Relaxed structures from a DFT study of the etch step (*O)Si(CH3)3 + FNO(g) → (*O)SiF(CH3)2 + CH3(NO)(g) (FNO replacing CH3) on α-cristobalite SiO2(101) with 2.4 OSiMe3 and 2.4 OH per nm²

They can include metastable forms and reference structures, such as a clean host or a free molecule. Learned potentials proposed many of the starting structures, and made any amorphous part.

A slab (C12FH48NO65Si36), relaxed in r2SCAN+rVV10 with the first 40 atoms held:
163
Lattice="12.8567 0 0 -2.0524 12.6918 0 0 0 27.5" pbc="T T F"
H 7.08 2.814 6
H 3.353 5.987 6
H -0.375 9.16 6
H 8.755 12.333 6
H 1.73 0.184 6.474
H 10.859 3.357 6.474
H 7.132 6.53 6.474
H 3.405 9.703 6.474
O 5.86 1.102 7.332
O 2.133 4.275 7.332
O 11.262 7.448 7.332
O 7.535 10.621 7.332
Si 6.589 2.542 7.355
Si 2.862 5.715 7.355
Si -0.866 8.888 7.355
Si 8.264 12.061 7.355
Si 2.254 0.295 7.843
O 9.267 0.518 7.773
Si 11.383 3.467 7.843
O 5.539 3.691 7.773
Si 7.656 6.64 7.843
O 1.812 6.864 7.773
Si 3.929 9.813 7.843
O 10.941 10.037 7.773
O 0 2.816 7.898
O 9.129 5.989 7.898
O 5.402 9.162 7.898
O 1.675 12.335 7.898
Si 5.232 0.017 8.345
O 2.383 1.84 8.29
Si 1.505 3.19 8.345
O 11.512 5.013 8.29
Si 10.634 6.363 8.345
O 7.785 8.186 8.29
Si 6.907 9.536 8.345
O 4.058 11.358 8.29
O 7.806 2.577 8.414
O 4.078 5.75 8.414
O 0.351 8.923 8.414
O 9.481 12.096 8.414
Si 9.104 1.723 8.834
Si 5.377 4.892 8.847
Si 1.648 8.069 8.839
O 10.41 2.672 8.866
O 6.682 5.845 8.866
O 2.957 9.016 8.865
Si 10.778 11.235 8.854
O -0.774 12.19 8.865
O 5.278 0.633 9.837
O 10.677 6.999 9.829
O 6.934 10.151 9.847
O 1.521 3.8 9.851
O 8.882 1.122 10.309
O 5.183 4.296 10.334
O 1.427 7.485 10.323
O 10.589 10.638 10.344
O 9.622 5.059 11.22
O 2.128 11.398 11.236
Si 4.843 0.179 11.322
O 0.497 1.88 11.301
Si 10.257 6.544 11.318
O 5.886 8.215 11.253
Si 6.513 9.702 11.341
Si 1.13 3.365 11.359
O 11.101 0.574 11.647
Si 9.603 1.156 11.748
O 7.381 3.772 11.729
O 3.636 6.931 11.654
Si 5.866 4.32 11.799
Si 2.14 7.52 11.768
O -0.106 10.093 11.785
Si -1.615 10.664 11.827
O 3.734 1.201 11.894
O 9.145 7.555 11.904
O 0.029 4.368 11.995
O 5.402 10.706 11.955
O 6.12 0.225 12.306
Si 12.555 0.878 12.292
O 9.686 2.664 12.334
O 2.427 3.424 12.319
Si 8.881 4.062 12.26
O 11.545 6.593 12.285
Si 5.102 7.222 12.265
O 7.779 9.748 12.337
Si 1.395 10.416 12.301
O 5.907 5.828 12.397
O 2.213 9.022 12.373
O -1.55 12.175 12.407
O 8.735 0.228 12.731
Si 3.646 2.503 12.85
O 5.011 3.367 12.774
O 1.29 6.586 12.759
O 10.352 9.74 12.807
Si 5.323 12.056 12.849
Si -0.076 5.73 12.867
Si 9.007 8.846 12.876
O 12.451 1.481 13.794
O 8.922 4.668 13.763
O 5.031 7.845 13.763
O 1.435 11.052 13.793
H 12.077 2.36 13.908
H 8.46 5.493 13.937
H 4.651 8.724 13.864
H 1.089 11.941 13.922
O 3.4 1.999 14.356
O -0.299 5.406 14.425
O 8.734 8.336 14.368
H -0.009 8.491 14.44
O 5.145 11.701 14.407
H 7.69 2.146 14.608
H 6 1.756 14.929
H 11.16 8.195 14.853
H 3.847 4.992 15.085
C -0.677 8.135 15.229
H 9.914 0.296 15.26
C 7.009 1.708 15.343
H 6.849 6.053 15.349
H 6.42 9.905 15.325
H 0.937 3.631 15.406
H 5.245 4.051 15.602
H 2.251 6.85 15.558
Si -0.178 6.42 15.75
Si 5.463 12.653 15.745
C 4.204 4.285 15.839
Si 3.206 2.714 15.852
Si 8.079 8.123 15.875
H 0.872 1.997 16.067
C 1.387 2.958 16.137
H 8.419 5.626 16.069
C 7.596 6.341 16.097
H 5.655 8.509 16.073
H -0.584 8.836 16.062
C 6.54 9.147 16.098
C 7.287 12.654 16.128
H 7.045 2.346 16.23
C 1.576 6.54 16.359
H 7.669 11.679 16.43
H 10.545 5.613 16.71
H 4.189 4.798 16.803
H 1.959 5.616 16.789
H 3.424 11.79 16.833
H 9.543 0.665 16.941
H 3.374 0.553 17.043
C 11.582 5.66 17.045
H 9.652 9.693 16.953
H 4.912 1.421 17.117
C 3.831 1.541 17.149
H 1.207 3.368 17.134
H 7.102 6.238 17.069
H 1.614 7.308 17.137
C 9.334 8.664 17.139
H 6.579 9.655 17.063
C 4.467 11.909 17.13
H 11.908 4.636 17.247
H 10.222 8.036 17.151
H 4.855 10.923 17.386
H 11.613 6.213 17.986
H 4.494 12.527 18.03
H 3.567 1.922 18.14
H 8.883 8.629 18.134
F 4.757 6.517 18.506
N 4.728 8.056 18.719
O 3.666 8.426 18.72

A slab (C12FH48NO65Si36), relaxed in r2SCAN+rVV10 with the first 40 atoms held:
163
Lattice="12.8567 0 0 -2.0524 12.6918 0 0 0 27.5" pbc="T T F"
H 7.08 2.814 6
H 3.353 5.987 6
H -0.375 9.16 6
H 8.755 12.333 6
H 1.73 0.184 6.474
H 10.859 3.357 6.474
H 7.132 6.53 6.474
H 3.405 9.703 6.474
O 5.86 1.102 7.332
O 2.133 4.275 7.332
O 11.262 7.448 7.332
O 7.535 10.621 7.332
Si 6.589 2.542 7.355
Si 2.862 5.715 7.355
Si -0.866 8.888 7.355
Si 8.264 12.061 7.355
Si 2.254 0.295 7.843
O 9.267 0.518 7.773
Si 11.383 3.467 7.843
O 5.539 3.691 7.773
Si 7.656 6.64 7.843
O 1.812 6.864 7.773
Si 3.929 9.813 7.843
O 10.941 10.037 7.773
O 0 2.816 7.898
O 9.129 5.989 7.898
O 5.402 9.162 7.898
O 1.675 12.335 7.898
Si 5.232 0.017 8.345
O 2.383 1.84 8.29
Si 1.505 3.19 8.345
O 11.512 5.013 8.29
Si 10.634 6.363 8.345
O 7.785 8.186 8.29
Si 6.907 9.536 8.345
O 4.058 11.358 8.29
O 7.806 2.577 8.414
O 4.078 5.75 8.414
O 0.351 8.923 8.414
O 9.481 12.096 8.414
Si 9.103 1.722 8.834
Si 5.377 4.891 8.848
Si 1.648 8.069 8.84
O 10.41 2.671 8.866
O 6.681 5.845 8.866
O 2.957 9.016 8.865
Si 10.778 11.235 8.854
O -0.774 12.19 8.865
O 5.279 0.634 9.836
O 1.522 3.801 9.85
O 10.673 7.002 9.828
O 6.934 10.151 9.846
O 8.879 1.12 10.307
O 5.186 4.294 10.335
O 1.43 7.486 10.325
O 10.587 10.64 10.345
O 9.601 5.071 11.214
O 2.117 11.409 11.241
Si 4.837 0.189 11.322
O 0.484 1.887 11.297
Si 10.243 6.554 11.317
O 5.87 8.229 11.262
Si 6.506 9.713 11.342
Si 1.12 3.371 11.356
O 11.094 0.569 11.647
Si 9.599 1.16 11.746
O 7.374 3.766 11.749
O 3.629 6.934 11.677
Si 5.862 4.325 11.803
Si 2.134 7.527 11.774
O -0.112 10.096 11.791
Si -1.621 10.669 11.829
O 3.731 1.221 11.882
O 9.135 7.569 11.902
O 5.398 10.727 11.942
O 0.018 4.38 11.979
O 6.108 0.237 12.312
Si 12.547 0.881 12.289
O 9.695 2.672 12.318
O 2.409 3.431 12.326
Si 8.88 4.065 12.26
O 11.528 6.598 12.288
Si 5.1 7.229 12.276
O 7.769 9.76 12.341
Si 1.388 10.424 12.305
O 5.912 5.837 12.389
O 2.208 9.03 12.374
O -1.552 12.182 12.405
O 8.724 0.248 12.736
Si 3.635 2.514 12.848
O 4.994 3.388 12.784
O 1.273 6.597 12.762
O 10.344 9.75 12.81
Si 5.315 12.069 12.848
Si -0.089 5.735 12.86
Si 8.997 8.857 12.88
O 12.44 1.489 13.789
O 8.942 4.664 13.764
O 5.046 7.833 13.781
O 1.427 11.059 13.797
H 12.059 2.365 13.898
H 4.667 8.708 13.909
H 1.079 11.947 13.926
H 8.461 5.475 13.956
O 3.389 1.995 14.349
O -0.311 5.394 14.416
O 8.727 8.35 14.373
O 5.139 11.702 14.403
H -0.015 8.486 14.468
H 7.667 2.15 14.632
H 11.149 8.184 14.86
H 5.982 1.742 14.955
H 3.849 4.966 15.178
H 6.818 6.059 15.232
C -0.692 8.119 15.245
H 9.898 0.35 15.255
H 6.39 9.879 15.316
C 6.992 1.698 15.364
H 0.918 3.604 15.409
H 2.231 6.81 15.576
H 5.231 4 15.69
Si -0.198 6.399 15.747
Si 5.46 12.641 15.749
Si 3.178 2.667 15.861
C 4.188 4.232 15.913
Si 8.049 8.103 15.867
H 0.839 1.962 16.046
H 8.343 5.595 16.026
C 7.53 6.322 16.021
C 1.359 2.918 16.134
H -0.608 8.809 16.089
C 6.537 9.157 16.118
C 7.288 12.655 16.112
H 5.641 8.539 16.179
H 7.025 2.326 16.259
C 1.552 6.492 16.371
H 7.69 11.672 16.359
H 10.515 5.59 16.677
H 1.917 5.55 16.773
H 3.425 11.779 16.836
H 4.155 4.711 16.895
H 3.339 0.463 16.97
H 9.542 0.627 16.958
C 11.548 5.627 17.027
H 6.996 6.213 16.969
H 9.61 9.613 17.038
H 4.862 1.343 17.124
C 3.779 1.45 17.129
H 1.173 3.314 17.136
H 10.199 7.955 17.134
H 6.631 9.708 17.055
C 4.469 11.89 17.133
H 11.871 4.602 17.225
H 1.608 7.242 17.166
C 9.303 8.571 17.16
H 4.846 10.901 17.389
H 11.577 6.181 17.969
H 4.499 12.507 18.034
H 3.481 1.784 18.127
H 8.848 8.466 18.149
N 8.738 5.019 19.072
F 7.831 6.232 19.415
O 9.616 4.982 19.774

A slab (C12FH48NO65Si36), relaxed in r2SCAN+rVV10 with the first 40 atoms held:
163
Lattice="12.8567 0 0 -2.0524 12.6918 0 0 0 27.5" pbc="T T F"
H 7.08 2.814 6
H 3.353 5.987 6
H -0.375 9.16 6
H 8.755 12.333 6
H 1.73 0.184 6.474
H 10.859 3.357 6.474
H 7.132 6.53 6.474
H 3.405 9.703 6.474
O 5.86 1.102 7.332
O 2.133 4.275 7.332
O 11.262 7.448 7.332
O 7.535 10.621 7.332
Si 6.589 2.542 7.355
Si 2.862 5.715 7.355
Si -0.866 8.888 7.355
Si 8.264 12.061 7.355
Si 2.254 0.295 7.843
O 9.267 0.518 7.773
Si 11.383 3.467 7.843
O 5.539 3.691 7.773
Si 7.656 6.64 7.843
O 1.812 6.864 7.773
Si 3.929 9.813 7.843
O 10.941 10.037 7.773
O 0 2.816 7.898
O 9.129 5.989 7.898
O 5.402 9.162 7.898
O 1.675 12.335 7.898
Si 5.232 0.017 8.345
O 2.383 1.84 8.29
Si 1.505 3.19 8.345
O 11.512 5.013 8.29
Si 10.634 6.363 8.345
O 7.785 8.186 8.29
Si 6.907 9.536 8.345
O 4.058 11.358 8.29
O 7.806 2.577 8.414
O 4.078 5.75 8.414
O 0.351 8.923 8.414
O 9.481 12.096 8.414
Si 9.104 1.723 8.834
Si 5.377 4.891 8.848
Si 1.648 8.069 8.84
O 10.41 2.671 8.866
O 6.681 5.845 8.866
O 2.957 9.016 8.865
Si 10.778 11.235 8.854
O -0.774 12.19 8.865
O 5.278 0.635 9.836
O 1.524 3.802 9.849
O 10.679 7.002 9.827
O 6.931 10.15 9.847
O 8.88 1.123 10.309
O 5.186 4.294 10.335
O 1.429 7.486 10.325
O 10.586 10.641 10.345
O 9.601 5.072 11.21
O 2.119 11.41 11.243
Si 4.837 0.19 11.322
O 0.487 1.887 11.296
Si 10.245 6.553 11.314
O 5.867 8.233 11.267
Si 6.505 9.716 11.345
Si 1.12 3.372 11.355
O 11.094 0.574 11.649
Si 9.6 1.165 11.748
O 7.374 3.769 11.749
O 3.627 6.934 11.677
Si 5.862 4.327 11.803
Si 2.131 7.526 11.775
O -0.112 10.098 11.788
Si -1.621 10.669 11.829
O 3.73 1.222 11.882
O 9.134 7.571 11.891
O 0.017 4.381 11.975
O 5.4 10.731 11.951
O 6.109 0.241 12.311
Si 12.549 0.883 12.29
O 9.693 2.676 12.323
O 2.409 3.432 12.326
Si 8.879 4.07 12.26
O 11.525 6.597 12.29
Si 5.097 7.229 12.278
O 7.771 9.76 12.342
Si 1.387 10.424 12.305
O 5.91 5.838 12.388
O 2.206 9.03 12.375
O -1.555 12.182 12.406
O 8.725 0.253 12.738
Si 3.635 2.515 12.847
O 4.994 3.389 12.785
O 1.27 6.597 12.763
O 10.345 9.747 12.809
Si -0.091 5.733 12.861
Si 8.999 8.854 12.874
Si 5.315 12.075 12.852
O 12.446 1.492 13.79
O 8.939 4.677 13.761
O 5.041 7.827 13.785
O 1.423 11.059 13.798
H 12.07 2.37 13.899
H 8.488 5.508 13.937
H 4.665 8.703 13.919
H 1.078 11.949 13.925
O 3.389 1.996 14.349
O -0.313 5.385 14.415
O 8.731 8.331 14.362
O 5.138 11.719 14.409
H -0.04 8.474 14.487
H 7.662 2.171 14.637
H 11.126 8.161 14.88
H 5.98 1.751 14.959
H 9.902 0.402 15.24
H 3.849 4.961 15.196
H 6.812 6.072 15.187
C -0.714 8.099 15.263
H 6.417 9.907 15.265
C 6.991 1.714 15.369
H 0.918 3.6 15.415
H 2.216 6.793 15.575
H 5.23 3.995 15.712
Si -0.211 6.379 15.756
Si 5.472 12.66 15.752
Si 3.175 2.657 15.864
C 4.184 4.223 15.929
Si 8.037 8.112 15.854
H 0.835 1.955 16.044
C 7.488 6.337 16.007
C 9.356 -0.001 16.096
C 1.357 2.91 16.137
H 8.29 5.6 16.061
H -0.631 8.784 16.11
C 6.551 9.201 16.084
H 5.642 8.602 16.165
H 7.02 2.341 16.264
H 7.72 11.711 16.329
C 1.54 6.482 16.375
H 10.507 5.534 16.675
H 1.908 5.544 16.785
H 9.557 0.656 16.948
H 4.14 4.697 16.913
H 6.895 6.254 16.922
H 3.459 11.784 16.872
H 3.333 0.445 16.954
C 11.541 5.58 17.023
H 9.681 9.574 16.967
H 6.658 9.767 17.01
H 4.857 1.321 17.115
C 3.775 1.43 17.123
H 1.172 3.301 17.141
C 9.299 8.565 17.146
H 11.875 4.554 17.198
H 1.598 7.239 17.162
H 10.149 7.887 17.181
C 4.506 11.911 17.153
H 4.897 10.93 17.421
H 11.56 6.108 17.979
H 4.541 12.541 18.045
H 3.478 1.754 18.124
H 8.815 8.564 18.126
F 6.434 7.784 19.049
O 7.814 6.141 19.568
N 6.924 6.67 20.01

A slab (C12FH48NO65Si36), relaxed in r2SCAN+rVV10 with the first 40 atoms held:
163
Lattice="12.8567 0 0 -2.0524 12.6918 0 0 0 27.5" pbc="T T F"
H 7.08 2.814 6
H 3.353 5.987 6
H -0.375 9.16 6
H 8.755 12.333 6
H 1.73 0.184 6.474
H 10.859 3.357 6.474
H 7.132 6.53 6.474
H 3.405 9.703 6.474
O 5.86 1.102 7.332
O 2.133 4.275 7.332
O 11.262 7.448 7.332
O 7.535 10.621 7.332
Si 6.589 2.542 7.355
Si 2.862 5.715 7.355
Si -0.866 8.888 7.355
Si 8.264 12.061 7.355
Si 2.254 0.295 7.843
O 9.267 0.518 7.773
Si 11.383 3.467 7.843
O 5.539 3.691 7.773
Si 7.656 6.64 7.843
O 1.812 6.864 7.773
Si 3.929 9.813 7.843
O 10.941 10.037 7.773
O 0 2.816 7.898
O 9.129 5.989 7.898
O 5.402 9.162 7.898
O 1.675 12.335 7.898
Si 5.232 0.017 8.345
O 2.383 1.84 8.29
Si 1.505 3.19 8.345
O 11.512 5.013 8.29
Si 10.634 6.363 8.345
O 7.785 8.186 8.29
Si 6.907 9.536 8.345
O 4.058 11.358 8.29
O 7.806 2.577 8.414
O 4.078 5.75 8.414
O 0.351 8.923 8.414
O 9.481 12.096 8.414
Si 9.103 1.723 8.834
Si 5.377 4.891 8.847
Si 1.649 8.069 8.839
O 10.41 2.671 8.866
O 6.681 5.845 8.866
O 2.957 9.016 8.865
Si 10.778 11.235 8.855
O -0.774 12.19 8.865
O 5.278 0.635 9.836
O 1.524 3.802 9.849
O 10.675 7.003 9.827
O 6.933 10.149 9.847
O 8.879 1.123 10.309
O 5.184 4.294 10.334
O 1.431 7.486 10.324
O 10.587 10.64 10.345
O 9.6 5.073 11.213
O 2.12 11.409 11.242
Si 4.837 0.189 11.322
O 0.485 1.887 11.296
Si 10.244 6.555 11.316
O 5.871 8.232 11.27
Si 6.507 9.716 11.344
Si 1.12 3.371 11.355
O 11.093 0.574 11.649
Si 9.599 1.165 11.749
O 7.374 3.765 11.743
O 3.631 6.935 11.675
Si 5.862 4.324 11.801
Si 2.135 7.527 11.774
O -0.111 10.098 11.79
Si -1.62 10.669 11.829
O 3.73 1.22 11.883
O 9.135 7.571 11.899
O 5.401 10.732 11.944
O 0.018 4.381 11.975
O 6.109 0.24 12.311
Si 12.548 0.883 12.289
O 9.693 2.677 12.324
O 2.409 3.431 12.326
Si 8.877 4.069 12.258
O 11.528 6.599 12.288
Si 5.101 7.227 12.278
O 7.772 9.763 12.342
Si 1.389 10.424 12.305
O 5.914 5.835 12.386
O 2.208 9.031 12.373
O -1.554 12.183 12.405
O 8.724 0.253 12.74
Si 3.635 2.513 12.848
O 4.994 3.387 12.782
O 1.275 6.597 12.761
O 10.346 9.749 12.811
Si -0.088 5.735 12.858
Si 8.998 8.857 12.878
Si 5.316 12.073 12.851
O 12.443 1.49 13.789
O 8.927 4.678 13.76
O 5.045 7.822 13.787
O 1.427 11.058 13.798
H 12.064 2.368 13.899
H 8.464 5.504 13.928
H 4.667 8.697 13.921
H 1.08 11.946 13.929
O 3.389 1.996 14.35
O -0.309 5.391 14.413
O 8.726 8.343 14.369
O 5.138 11.708 14.405
H -0.009 8.481 14.479
H 7.65 2.155 14.63
H 5.964 1.746 14.947
H 11.151 8.185 14.858
H 3.832 4.97 15.142
C -0.693 8.114 15.25
H 9.884 0.367 15.28
H 6.799 6.074 15.252
H 6.399 9.894 15.305
C 6.972 1.705 15.361
H 0.906 3.599 15.402
H 2.22 6.804 15.611
H 5.217 4.022 15.679
Si -0.21 6.39 15.75
Si 5.442 12.65 15.754
Si 3.172 2.677 15.858
C 4.17 4.25 15.892
Si 8.049 8.114 15.867
H 0.84 1.955 16.035
H 8.328 5.602 16.028
C 7.52 6.335 16.034
C 1.351 2.916 16.127
H -0.611 8.799 16.097
C 6.54 9.174 16.11
C 7.267 12.679 16.135
H 5.642 8.558 16.17
H 7 2.335 16.254
C 1.532 6.479 16.395
H 7.672 11.702 16.399
H 10.492 5.568 16.617
H 1.893 5.533 16.793
H 3.401 11.79 16.828
H 4.126 4.744 16.865
H 3.342 0.488 16.995
H 9.507 0.662 16.976
C 11.513 5.605 17.001
H 6.989 6.237 16.986
H 9.638 9.613 17.012
H 6.632 9.728 17.046
H 4.863 1.374 17.135
C 3.78 1.479 17.139
H 1.159 3.307 17.129
H 10.188 7.945 17.148
C 4.445 11.896 17.129
H 11.832 4.577 17.193
H 1.577 7.22 17.198
C 9.306 8.581 17.156
H 4.817 10.903 17.379
H 11.511 6.144 17.951
H 4.475 12.506 18.034
H 3.482 1.825 18.133
H 8.845 8.51 18.145
O 8.629 4.555 18.835
N 8.905 5.565 19.246
F 7.625 6.416 19.479

A slab (C11FH45O64Si36), relaxed in r2SCAN+rVV10 with the first 40 atoms held:
157
Lattice="12.8567 0 0 -2.0524 12.6918 0 0 0 27.5" pbc="T T F"
H 7.08 2.814 6
H 3.353 5.987 6
H -0.375 9.16 6
H 8.755 12.333 6
H 1.73 0.184 6.474
H 10.859 3.357 6.474
H 7.132 6.53 6.474
H 3.405 9.703 6.474
O 5.86 1.102 7.332
O 2.133 4.275 7.332
O 11.262 7.448 7.332
O 7.535 10.621 7.332
Si 6.589 2.542 7.355
Si 2.862 5.715 7.355
Si -0.866 8.888 7.355
Si 8.264 12.061 7.355
Si 2.254 0.295 7.843
O 9.267 0.518 7.773
Si 11.383 3.467 7.843
O 5.539 3.691 7.773
Si 7.656 6.64 7.843
O 1.812 6.864 7.773
Si 3.929 9.813 7.843
O 10.941 10.037 7.773
O 0 2.816 7.898
O 9.129 5.989 7.898
O 5.402 9.162 7.898
O 1.675 12.335 7.898
Si 5.232 0.017 8.345
O 2.383 1.84 8.29
Si 1.505 3.19 8.345
O 11.512 5.013 8.29
Si 10.634 6.363 8.345
O 7.785 8.186 8.29
Si 6.907 9.536 8.345
O 4.058 11.358 8.29
O 7.806 2.577 8.414
O 4.078 5.75 8.414
O 0.351 8.923 8.414
O 9.481 12.096 8.414
Si 9.103 1.72 8.838
Si 1.65 8.071 8.837
O 10.408 2.673 8.866
Si 5.376 4.892 8.853
O 6.683 5.843 8.865
O 2.957 9.017 8.866
Si 10.777 11.238 8.851
O -0.773 12.189 8.865
O 5.326 0.622 9.836
O 1.51 3.801 9.85
O 10.675 6.962 9.848
O 6.939 10.169 9.831
O 8.887 1.109 10.311
O 1.419 7.501 10.324
O 10.562 10.661 10.345
O 5.16 4.332 10.351
O 1.91 11.555 11.224
Si 4.727 0.288 11.291
O 0.242 2.023 11.296
Si 0.984 3.46 11.34
O 9.396 5.205 11.322
Si 10.129 6.643 11.333
O 5.708 8.363 11.263
Si 6.4 9.824 11.309
O 3.675 1.452 11.653
Si 9.497 1.237 11.797
O 3.529 6.986 11.814
Si 2.051 7.626 11.8
O 9.075 7.786 11.762
Si -1.69 10.761 11.843
O 5.317 10.929 11.773
O 10.966 0.574 11.865
O 7.234 3.78 11.881
Si 5.755 4.424 11.855
O -0.07 4.574 11.855
O -0.21 10.121 11.874
Si 12.462 0.964 12.345
O 9.634 2.778 12.254
Si 8.742 4.128 12.341
Si 5.022 7.343 12.321
O 2.168 9.158 12.314
Si 1.296 10.521 12.312
O -1.574 12.297 12.344
O 5.887 0.274 12.418
O 2.205 3.468 12.398
O 5.85 5.958 12.374
O 11.333 6.656 12.414
O 7.619 9.875 12.366
O 8.499 0.451 12.786
Si 3.508 2.592 12.787
O 4.792 3.575 12.835
O 1.096 6.795 12.787
Si 8.894 8.995 12.819
O 10.209 9.931 12.843
Si 5.171 12.151 12.829
Si -0.2 5.835 12.861
O 5.03 7.992 13.811
O 1.381 11.14 13.807
O 12.501 1.546 13.86
O 8.659 4.661 13.859
H 4.657 8.875 13.915
H 1.145 12.064 13.942
H 12.235 2.456 14.016
O 3.316 1.836 14.189
H 9.384 5.102 14.315
O 8.616 8.431 14.295
O 5.07 11.578 14.33
O -0.32 5.364 14.401
H 8.13 12.395 14.738
H 0.477 8.559 14.939
H 2.537 6.273 15.007
H -1.242 8.171 14.999
H 6.821 6.018 15.079
H 7.99 10.669 15.076
H 7.836 1.638 15.477
F 9.78 6.482 15.506
C -0.291 8.038 15.516
C 7.748 11.663 15.452
Si 8.602 7.583 15.677
Si 5.922 11.876 15.734
Si 3.386 2.01 15.837
H 1.269 3.273 15.832
H 4.353 4.29 15.772
Si 0.163 6.241 15.753
H 5.621 3.075 15.85
C 7.039 6.654 15.938
H 2.678 12.622 15.943
C 2.015 6.135 15.957
H 6.189 7.322 16.081
C 4.631 3.338 16.229
C 7.654 0.932 16.293
H 1 1.595 16.282
C 1.672 2.444 16.418
H 2.332 5.187 16.391
H 8.292 11.806 16.391
H 1.016 12.321 16.438
C 3.892 0.346 16.506
H -0.362 8.541 16.485
H 6.633 1.078 16.649
H 2.35 6.931 16.63
H 5.463 9.609 16.6
H 7.131 6.015 16.82
H 9.959 9.281 16.828
C 5.283 10.626 16.957
H 8.331 1.198 17.11
C 9.098 8.663 17.089
H 4.207 10.741 17.109
C -0.655 5.464 17.232
H 11.118 5.567 17.209
H 4.716 3.499 17.308
H -0.413 4.4 17.288
H 8.28 9.327 17.376
H 1.656 2.734 17.472
H 4.187 0.41 17.557
H 5.771 10.731 17.929
H 9.36 8.057 17.96
H -0.284 5.932 18.148

A slab (C11FH45O64Si36), relaxed in r2SCAN+rVV10 with the first 40 atoms held:
157
Lattice="12.8567 0 0 -2.0524 12.6918 0 0 0 27.5" pbc="T T F"
H 7.08 2.814 6
H 3.353 5.987 6
H -0.375 9.16 6
H 8.755 12.333 6
H 1.73 0.184 6.474
H 10.859 3.357 6.474
H 7.132 6.53 6.474
H 3.405 9.703 6.474
O 5.86 1.102 7.332
O 2.133 4.275 7.332
O 11.262 7.448 7.332
O 7.535 10.621 7.332
Si 6.589 2.542 7.355
Si 2.862 5.715 7.355
Si -0.866 8.888 7.355
Si 8.264 12.061 7.355
Si 2.254 0.295 7.843
O 9.267 0.518 7.773
Si 11.383 3.467 7.843
O 5.539 3.691 7.773
Si 7.656 6.64 7.843
O 1.812 6.864 7.773
Si 3.929 9.813 7.843
O 10.941 10.037 7.773
O 0 2.816 7.898
O 9.129 5.989 7.898
O 5.402 9.162 7.898
O 1.675 12.335 7.898
Si 5.232 0.017 8.345
O 2.383 1.84 8.29
Si 1.505 3.19 8.345
O 11.512 5.013 8.29
Si 10.634 6.363 8.345
O 7.785 8.186 8.29
Si 6.907 9.536 8.345
O 4.058 11.358 8.29
O 7.806 2.577 8.414
O 4.078 5.75 8.414
O 0.351 8.923 8.414
O 9.481 12.096 8.414
Si 9.103 1.72 8.838
Si 1.649 8.071 8.837
O 10.408 2.673 8.866
Si 5.376 4.892 8.853
O 6.683 5.843 8.865
O 2.957 9.017 8.866
Si 10.777 11.237 8.851
O -0.773 12.189 8.865
O 5.328 0.623 9.835
O 1.511 3.802 9.849
O 10.674 6.962 9.848
O 6.935 10.169 9.831
O 8.887 1.106 10.309
O 1.419 7.501 10.324
O 10.564 10.659 10.344
O 5.162 4.328 10.351
O 1.925 11.546 11.221
Si 4.733 0.282 11.291
O 0.248 2.019 11.291
Si 0.989 3.456 11.34
O 9.404 5.202 11.325
Si 10.135 6.641 11.335
O 5.72 8.357 11.269
Si 6.405 9.822 11.312
O 3.674 1.44 11.656
Si 9.502 1.231 11.793
O 3.535 6.983 11.804
Si 2.057 7.621 11.799
O 9.08 7.781 11.771
Si -1.682 10.759 11.84
O 5.319 10.922 11.784
O 10.971 0.568 11.857
O 7.241 3.775 11.876
Si 5.761 4.416 11.853
O -0.066 4.567 11.86
O -0.201 10.12 11.867
O 9.641 2.773 12.25
Si 12.467 0.96 12.339
Si 8.749 4.122 12.339
Si 5.026 7.335 12.321
O 2.173 9.151 12.319
Si 1.304 10.516 12.31
O -1.567 12.295 12.341
O 5.893 0.274 12.418
O 2.212 3.463 12.396
O 5.853 5.949 12.375
O 11.343 6.655 12.411
O 7.63 9.879 12.361
O 8.507 0.445 12.785
Si 3.512 2.583 12.786
O 4.8 3.562 12.832
O 1.106 6.785 12.787
Si 8.901 8.997 12.82
O 10.22 9.927 12.842
Si 5.176 12.15 12.834
Si -0.194 5.831 12.862
O 5.026 7.981 13.813
O 1.384 11.14 13.803
O 12.502 1.543 13.854
O 8.667 4.647 13.861
H 4.631 8.854 13.918
H 1.16 12.068 13.932
H 12.207 2.445 14.011
O 3.317 1.831 14.19
H 9.385 5.106 14.31
O 8.618 8.442 14.299
O 5.07 11.587 14.338
O -0.318 5.364 14.403
H 8.132 12.38 14.737
H 0.499 8.556 14.946
H 2.541 6.261 15.019
H -1.223 8.178 14.99
H 6.822 6.026 15.057
H 7.982 10.659 15.098
H 7.894 1.648 15.512
F 9.787 6.484 15.486
C -0.278 8.039 15.516
C 7.747 11.659 15.461
Si 8.607 7.581 15.672
Si 5.922 11.879 15.743
Si 3.383 2.006 15.838
H 5.614 3.069 15.832
H 1.258 3.259 15.825
H 4.348 4.287 15.778
Si 0.164 6.24 15.755
C 7.046 6.646 15.927
C 2.015 6.124 15.966
H 2.698 12.634 15.978
H 6.197 7.31 16.089
C 4.631 3.333 16.227
C 7.66 0.934 16.307
H 1 1.583 16.287
C 1.668 2.438 16.417
H 2.323 5.172 16.398
H 8.293 11.81 16.397
H 1.023 12.31 16.411
C 3.886 0.344 16.512
H -0.354 8.543 16.484
H 6.626 1.092 16.613
H 2.353 6.915 16.643
H 5.461 9.611 16.606
H 7.145 5.989 16.796
H 9.97 9.258 16.846
C 5.277 10.629 16.962
C 9.101 8.648 17.095
H 4.2 10.739 17.107
H 8.299 1.176 17.16
C -0.662 5.469 17.233
H 11.112 5.577 17.208
H 4.73 3.488 17.304
H -0.425 4.404 17.291
H 8.286 9.319 17.375
H 1.651 2.735 17.468
H 4.141 0.406 17.573
H 5.76 10.734 17.937
H 9.347 8.037 17.966
H -0.291 5.937 18.149
